Relaxed crystal structures

Zn2InPSe2 (P3m1), relaxed in r2SCAN+rVV10:
{"group": "P3m1", "cell": {"a": 4.064, "c": 9.896}, "sites": [["In", "1a", 0, 0, 0], ["Se", "1a", 0, 0, 0.2697], ["Zn", "1b", "1/3", "2/3", 0.3511], ["Se", "1b", "1/3", "2/3", 0.5951], ["Zn", "1c", "2/3", "1/3", 0.6791], ["P", "1c", "2/3", "1/3", 0.9157]]}

CuInGaPSe2 (Imm2), relaxed in r2SCAN+rVV10:
{"group": "Imm2", "cell": {"a": 3.989, "b": 4.009, "c": 17.101}, "sites": [["Cu", "2a", 0, 0, 0], ["Se", "2b", 0, 0.5, 0.0773], ["In", "2a", 0, 0, 0.6743], ["P", "2b", 0, 0.5, 0.7643], ["Ga", "2a", 0, 0, 0.3395], ["Se", "2b", 0, 0.5, 0.4231]]}

Mg2InPSe2 (P3m1), relaxed in r2SCAN+rVV10:
{"group": "P3m1", "cell": {"a": 4.18, "c": 10.301}, "sites": [["In", "1a", 0, 0, 0], ["Se", "1a", 0, 0, 0.2609], ["Mg", "1b", "1/3", "2/3", 0.3453], ["Se", "1b", "1/3", "2/3", 0.5926], ["Mg", "1c", "2/3", "1/3", 0.6793], ["P", "1c", "2/3", "1/3", 0.9252]]}

Zn2InPSe2 (Imm2), relaxed in r2SCAN+rVV10:
{"group": "Imm2", "cell": {"a": 4.072, "b": 12.159, "c": 5.697}, "sites": [["In", "2a", 0, 0, 0], ["Zn", "4d", 0, 0.3399, -0.0275], ["P", "2b", 0, 0.5, 0.7525], ["Se", "4d", 0, 0.1737, 0.7209]]}

Zn2InAsSe2 (Imm2), relaxed in r2SCAN+rVV10:
{"group": "Imm2", "cell": {"a": 4.13, "b": 12.336, "c": 5.742}, "sites": [["In", "2a", 0, 0, 0], ["Zn", "4d", 0, 0.3348, -0.0135], ["As", "2b", 0, 0.5, 0.7647], ["Se", "4d", 0, 0.1742, 0.7294]]}

Zn2InPSe2 (R3m), relaxed in r2SCAN+rVV10:
{"group": "R3m", "cell": {"a": 4.057, "c": 29.793}, "sites": [["In", "3a", 0, 0, 0], ["Se", "3a", 0, 0, 0.0897], ["Zn", "3a", 0, 0, 0.5595], ["P", "3a", 0, 0, 0.6383], ["Zn", "3a", 0, 0, 0.7834], ["Se", "3a", 0, 0, 0.8644]]}

Zn2InPSe2 (Imm2), relaxed in r2SCAN+rVV10:
{"group": "Imm2", "cell": {"a": 4.05, "b": 4.081, "c": 17.076}, "sites": [["Zn", "2a", 0, 0, 0], ["Se", "2b", 0, 0.5, 0.0832], ["In", "2a", 0, 0, 0.6845], ["P", "2b", 0, 0.5, 0.7677], ["Zn", "2a", 0, 0, 0.3369], ["Se", "2b", 0, 0.5, 0.4224]]}

Zn3InPSe3 (R3m), relaxed in r2SCAN+rVV10:
{"group": "R3m", "cell": {"a": 4.046, "c": 39.464}, "sites": [["In", "3a", 0, 0, 0], ["Se", "3a", 0, 0, 0.0678], ["Zn", "3a", 0, 0, 0.2526], ["P", "3a", 0, 0, 0.312], ["Zn", "3a", 0, 0, 0.5035], ["Se", "3a", 0, 0, 0.5648], ["Zn", "3a", 0, 0, 0.755], ["Se", "3a", 0, 0, 0.8164]]}
